Relaxed crystal structures

MnGa (I41/amd), relaxed in PBEsol:
{"group": "I4_1/amd", "origin": 2, "cell": {"a": 3.585, "c": 8.263}, "sites": [["Mn", "4a", 0, 0.75, 0.125], ["Ga", "4b", 0, 0.25, 0.375]]}
